Relaxed structures: I-42d ZnSiAs2(110) on P-3m1 SnSe2(0001)

3 cells of ZnSiAs2(110) on 10 of SnSe2(0001), with [1-11] along [1-100]; the film is strained by +0.6% and −2.1% in the plane and +0.3% along its normal. The learned potential PET-MAD placed the film on the substrate, for up to three pairs of terminations. DFT then relaxed up to 6 Å on each side of the interface, with the rest of the substrate held and the rest of the film rigid, and the same atoms of each slab alone.

The interface (72 As, 80 Se, 36 Si, 40 Sn and 36 Zn atoms), relaxed in r2SCAN+rVV10:
264
Lattice="0 6.6416 0 -19.1725 0 0 0 0 60.48" pbc="T T F"
Se -17.248 1.112 6.551
Se -13.413 1.112 6.551
Se -9.579 1.112 6.551
Se -5.744 1.112 6.551
Se -1.91 1.112 6.551
Se -19.165 4.433 6.551
Se -15.331 4.433 6.551
Se -11.496 4.433 6.551
Se -7.662 4.433 6.551
Se -3.827 4.433 6.551
Sn -19.165 0.003 8.119
Sn -15.33 0.003 8.119
Sn -11.496 0.003 8.119
Sn -7.661 0.003 8.119
Sn -3.827 0.003 8.119
Sn -17.247 3.324 8.119
Sn -13.413 3.324 8.119
Sn -9.578 3.324 8.119
Sn -5.744 3.324 8.119
Sn -1.909 3.324 8.119
Se -19.168 2.217 9.692
Se -15.333 2.217 9.692
Se -11.499 2.217 9.692
Se -7.664 2.217 9.692
Se -3.83 2.217 9.692
Se -17.25 5.537 9.692
Se -13.416 5.537 9.692
Se -9.581 5.537 9.692
Se -5.747 5.537 9.692
Se -1.912 5.537 9.692
Se -17.255 1.107 12.725
Se -13.421 1.107 12.725
Se -9.586 1.107 12.725
Se -5.752 1.107 12.725
Se -1.917 1.107 12.725
Se -15.338 4.428 12.725
Se -11.504 4.428 12.725
Se -7.669 4.428 12.725
Se -3.834 4.428 12.725
Se 0 4.428 12.725
Sn -15.338 0 14.301
Sn -11.504 0 14.301
Sn -7.669 0 14.301
Sn -3.834 0 14.301
Sn 0 0 14.301
Sn -17.255 3.321 14.301
Sn -13.421 3.321 14.301
Sn -9.586 3.321 14.301
Sn -5.752 3.321 14.301
Sn -1.917 3.321 14.301
Se -15.338 2.214 15.876
Se -11.504 2.214 15.876
Se -7.669 2.214 15.876
Se -3.834 2.214 15.876
Se 0 2.214 15.876
Se -17.255 5.535 15.876
Se -13.421 5.535 15.876
Se -9.586 5.535 15.876
Se -5.752 5.535 15.876
Se -1.917 5.535 15.876
Se -17.255 1.107 18.946
Se -13.421 1.107 18.946
Se -9.586 1.107 18.946
Se -5.752 1.107 18.946
Se -1.917 1.107 18.946
Se -15.338 4.428 18.946
Se -11.504 4.428 18.946
Se -7.669 4.428 18.946
Se -3.834 4.428 18.946
Se 0 4.428 18.946
Sn -15.338 0 20.521
Sn -11.504 0 20.521
Sn -7.669 0 20.521
Sn -3.834 0 20.521
Sn 0 0 20.521
Sn -17.255 3.321 20.521
Sn -13.421 3.321 20.521
Sn -9.586 3.321 20.521
Sn -5.752 3.321 20.521
Sn -1.917 3.321 20.521
Se -15.338 2.214 22.097
Se -11.504 2.214 22.097
Se -7.669 2.214 22.097
Se -3.834 2.214 22.097
Se 0 2.214 22.097
Se -17.255 5.535 22.097
Se -13.421 5.535 22.097
Se -9.586 5.535 22.097
Se -5.752 5.535 22.097
Se -1.917 5.535 22.097
Se -15.279 4.442 25.047
Se -17.239 1.106 25.054
Se -13.36 1.145 25.061
Se -11.433 4.456 25.101
Se -0.006 4.454 25.115
Se -9.494 1.134 25.175
Se -5.722 1.139 25.241
Se -1.9 1.125 25.187
Se -3.802 4.438 25.214
Se -7.601 4.468 25.233
Sn -15.291 0.034 26.606
Sn -17.199 3.336 26.605
Sn -13.376 3.356 26.646
Sn -19.116 0.01 26.699
Sn -11.463 0.034 26.662
Sn -9.55 3.36 26.736
Sn -7.63 0.035 26.825
Sn -3.785 0.014 26.787
Sn -5.7 3.34 26.82
Sn -1.867 3.342 26.761
Se -19.047 2.238 28.242
Se -15.302 2.224 28.205
Se -11.497 2.264 28.246
Se -17.164 5.534 28.201
Se -13.393 5.591 28.21
Se -1.831 5.544 28.346
Se -9.612 5.574 28.327
Se -3.763 2.223 28.375
Se -7.658 2.267 28.388
Se -5.686 5.566 28.375
As -1.265 1.852 31.341
As -14.024 4.058 31.312
As -7.635 6.283 31.325
As -4.606 4.118 31.641
As -10.996 1.88 31.67
As -17.391 6.344 31.667
Zn -8.583 1.694 32.116
Zn -2.2 3.916 32.117
Zn -14.977 6.106 32.126
Si -18.367 1.748 32.209
Si -11.962 3.944 32.19
Si -5.568 6.173 32.194
As -4.377 0.902 33.645
Zn -1.907 0.989 33.6
As -17.155 3.124 33.638
Zn -14.677 3.188 33.58
As -10.767 5.315 33.644
Zn -8.295 5.414 33.583
Si -11.589 0.876 33.709
Si -5.201 3.104 33.685
Si -17.988 5.323 33.699
As -13.951 0.88 33.785
As -7.561 3.105 33.779
As -1.175 5.321 33.785
As -10.757 1.953 35.65
As -4.37 4.169 35.639
As -17.152 6.388 35.647
Zn -17.965 2.018 35.701
Si -8.402 2.037 35.706
As -1.237 2.038 35.729
As -14.022 4.246 35.721
Zn -11.578 4.222 35.707
Si -2.016 4.25 35.708
Zn -5.189 6.439 35.706
Si -14.797 6.46 35.709
As -7.632 6.464 35.723
As -14.012 0.929 37.625
As -7.621 3.143 37.625
As -1.23 5.357 37.625
Zn -11.583 0.924 37.676
As -4.353 0.874 37.724
Si -1.997 0.922 37.679
As -17.135 3.088 37.724
Si -14.779 3.136 37.679
Zn -5.192 3.138 37.676
As -10.744 5.301 37.724
Si -8.388 5.35 37.679
Zn -17.974 5.352 37.676
As -1.157 1.983 39.61
As -13.939 4.197 39.61
As -7.548 6.411 39.61
Si -17.973 2.028 39.658
As -10.817 2.033 39.709
Zn -8.389 2.032 39.654
Si -11.582 4.241 39.658
As -4.427 4.247 39.709
Zn -1.998 4.246 39.654
As -17.208 6.461 39.709
Zn -14.78 6.46 39.654
Si -5.191 6.455 39.658
Si -11.584 0.922 41.644
As -4.425 0.929 41.59
Zn -1.997 0.924 41.641
As -17.207 3.143 41.59
Zn -14.779 3.138 41.641
Si -5.193 3.136 41.644
Si -17.974 5.35 41.644
As -10.816 5.357 41.59
Zn -8.388 5.352 41.641
As -13.939 0.874 41.689
As -7.548 3.088 41.689
As -1.158 5.301 41.689
Zn -17.975 2.032 43.62
As -10.743 1.983 43.575
Si -8.387 2.028 43.624
Zn -11.584 4.246 43.62
As -4.352 4.197 43.575
Si -1.996 4.241 43.624
As -17.134 6.411 43.575
Si -14.778 6.455 43.624
Zn -5.193 6.46 43.62
As -1.231 2.033 43.674
As -14.013 4.247 43.674
As -7.622 6.461 43.674
As -14.012 0.929 45.555
Zn -11.583 0.924 45.606
Si -1.997 0.922 45.609
Si -14.779 3.136 45.609
As -7.621 3.143 45.555
Zn -5.192 3.138 45.606
Si -8.388 5.35 45.609
Zn -17.974 5.352 45.606
As -1.23 5.357 45.555
As -4.353 0.874 45.655
As -17.135 3.088 45.655
As -10.744 5.301 45.655
As -1.157 1.983 47.541
As -13.939 4.197 47.541
As -7.548 6.411 47.541
Si -17.973 2.028 47.589
As -10.817 2.033 47.639
Zn -8.389 2.032 47.585
Si -11.582 4.241 47.589
As -4.427 4.247 47.639
Zn -1.998 4.246 47.585
As -17.208 6.461 47.639
Zn -14.78 6.46 47.585
Si -5.191 6.455 47.589
As -4.426 0.928 49.541
Zn -1.99 0.904 49.549
As -17.208 3.142 49.541
Zn -14.771 3.118 49.549
Zn -8.38 5.332 49.549
As -10.817 5.356 49.541
As -13.96 0.848 49.614
Si -11.602 0.926 49.557
As -7.569 3.062 49.614
Si -5.211 3.139 49.557
As -1.178 5.275 49.614
Si -17.993 5.353 49.557
As -10.749 2.014 51.465
As -4.358 4.228 51.465
As -17.139 6.441 51.465
Si -8.387 1.977 51.577
As -1.189 1.983 51.608
As -13.971 4.197 51.608
Si -1.996 4.191 51.577
Si -14.778 6.405 51.577
As -7.58 6.411 51.608
Zn -17.895 2.098 51.679
Zn -11.504 4.312 51.679
Zn -5.113 6.526 51.679
Zn -11.757 0.579 53.095
Si -2.361 0.615 53.089
Si -15.143 2.828 53.089
Zn -5.366 2.793 53.095
Zn -18.148 5.006 53.095
Si -8.752 5.042 53.089
As -14.16 0.782 53.614
As -7.769 2.996 53.614
As -1.379 5.21 53.614
As -4.435 0.753 53.927
As -17.217 2.967 53.927
As -10.826 5.181 53.927

The strained slab of I-42d ZnSiAs2(110) alone (72 As, 36 Si and 36 Zn atoms), relaxed in r2SCAN+rVV10:
144
Lattice="0 6.6416 0 -19.1725 0 0 0 0 35.84" pbc="T T F"
As -1.228 1.854 6.599
As -14.008 4.068 6.599
As -7.617 6.281 6.598
As -10.965 1.895 6.95
As -4.575 4.109 6.949
As -17.356 6.324 6.95
Si -18.338 1.735 7.477
Zn -8.565 1.665 7.455
Si -11.946 3.948 7.478
Zn -2.175 3.88 7.454
Zn -14.956 6.093 7.455
Si -5.555 6.162 7.477
As -4.368 0.892 8.934
Zn -1.897 0.989 8.863
As -17.149 3.106 8.934
Zn -14.678 3.203 8.864
As -10.758 5.32 8.934
Zn -8.287 5.416 8.863
Si -11.58 0.882 8.98
Si -5.189 3.096 8.98
Si -17.971 5.31 8.98
As -13.938 0.897 9.082
As -7.547 3.111 9.082
As -1.157 5.325 9.082
As -10.75 1.954 10.929
As -4.359 4.168 10.929
As -17.141 6.382 10.929
Zn -17.962 2.008 10.997
Si -8.395 2.038 10.999
As -1.233 2.038 11.009
Zn -11.571 4.222 10.997
As -14.014 4.252 11.009
Si -2.005 4.252 10.999
Zn -5.18 6.436 10.997
Si -14.786 6.466 10.999
As -7.624 6.465 11.009
As -14.005 0.932 12.913
As -7.614 3.146 12.913
As -1.223 5.36 12.913
Zn -11.576 0.927 12.964
As -4.346 0.877 13.013
Si -1.99 0.926 12.967
As -17.128 3.091 13.013
Si -14.772 3.139 12.967
Zn -5.185 3.141 12.964
As -10.737 5.305 13.013
Zn -17.967 5.355 12.964
Si -8.381 5.353 12.967
Si -17.966 2.031 14.947
Zn -8.382 2.036 14.943
As -1.15 1.987 14.899
As -13.932 4.2 14.899
Si -11.575 4.245 14.947
Zn -1.991 4.249 14.943
As -7.541 6.414 14.899
Zn -14.773 6.463 14.943
Si -5.184 6.459 14.947
As -10.81 2.037 14.997
As -4.42 4.251 14.997
As -17.201 6.465 14.997
Si -11.577 0.926 16.932
As -4.418 0.932 16.879
Zn -1.99 0.927 16.929
As -17.2 3.146 16.879
Zn -14.772 3.141 16.929
Si -5.186 3.139 16.932
Si -17.967 5.353 16.932
As -10.809 5.36 16.879
Zn -8.381 5.355 16.929
As -13.932 0.877 16.978
As -7.542 3.091 16.978
As -1.151 5.305 16.978
Zn -17.968 2.036 18.908
As -10.736 1.987 18.864
Si -8.38 2.031 18.912
Zn -11.577 4.249 18.908
As -4.346 4.2 18.864
Si -1.989 4.245 18.912
As -17.127 6.414 18.864
Si -14.771 6.459 18.912
Zn -5.186 6.463 18.908
As -1.224 2.037 18.963
As -14.006 4.251 18.963
As -7.615 6.465 18.963
As -14.005 0.932 20.844
As -7.614 3.146 20.844
As -1.223 5.36 20.844
Zn -11.576 0.927 20.895
As -4.346 0.877 20.943
Si -1.99 0.926 20.898
As -17.128 3.091 20.943
Si -14.772 3.139 20.898
Zn -5.185 3.141 20.895
As -10.737 5.305 20.943
Zn -17.967 5.355 20.895
Si -8.381 5.353 20.898
As -1.15 1.987 22.829
As -13.932 4.2 22.829
As -7.541 6.414 22.829
Si -17.966 2.031 22.878
As -10.81 2.037 22.928
Zn -8.382 2.036 22.874
Si -11.575 4.245 22.878
Zn -1.991 4.249 22.874
As -4.42 4.251 22.928
As -17.201 6.465 22.928
Zn -14.773 6.463 22.874
Si -5.184 6.459 22.878
Si -11.595 0.929 24.846
As -4.419 0.932 24.83
Zn -1.983 0.907 24.837
As -17.201 3.146 24.83
Zn -14.764 3.121 24.837
Si -5.204 3.143 24.846
Zn -8.373 5.335 24.837
Si -17.986 5.357 24.846
As -10.81 5.359 24.83
As -13.953 0.851 24.903
As -7.562 3.065 24.903
As -1.171 5.279 24.903
As -10.742 2.017 26.753
As -4.351 4.231 26.753
As -17.133 6.445 26.753
Si -8.38 1.981 26.866
As -1.182 1.987 26.897
As -13.964 4.201 26.897
Si -1.989 4.195 26.866
Si -14.771 6.409 26.866
As -7.573 6.415 26.897
Zn -17.888 2.101 26.968
Zn -11.497 4.315 26.968
Zn -5.106 6.529 26.968
Zn -11.75 0.582 28.384
Si -2.354 0.618 28.378
Si -15.136 2.832 28.378
Zn -5.359 2.796 28.384
Zn -18.141 5.01 28.384
Si -8.745 5.046 28.378
As -14.153 0.785 28.903
As -7.762 2.999 28.903
As -1.372 5.213 28.903
As -4.428 0.757 29.215
As -17.21 2.971 29.215
As -10.819 5.184 29.215
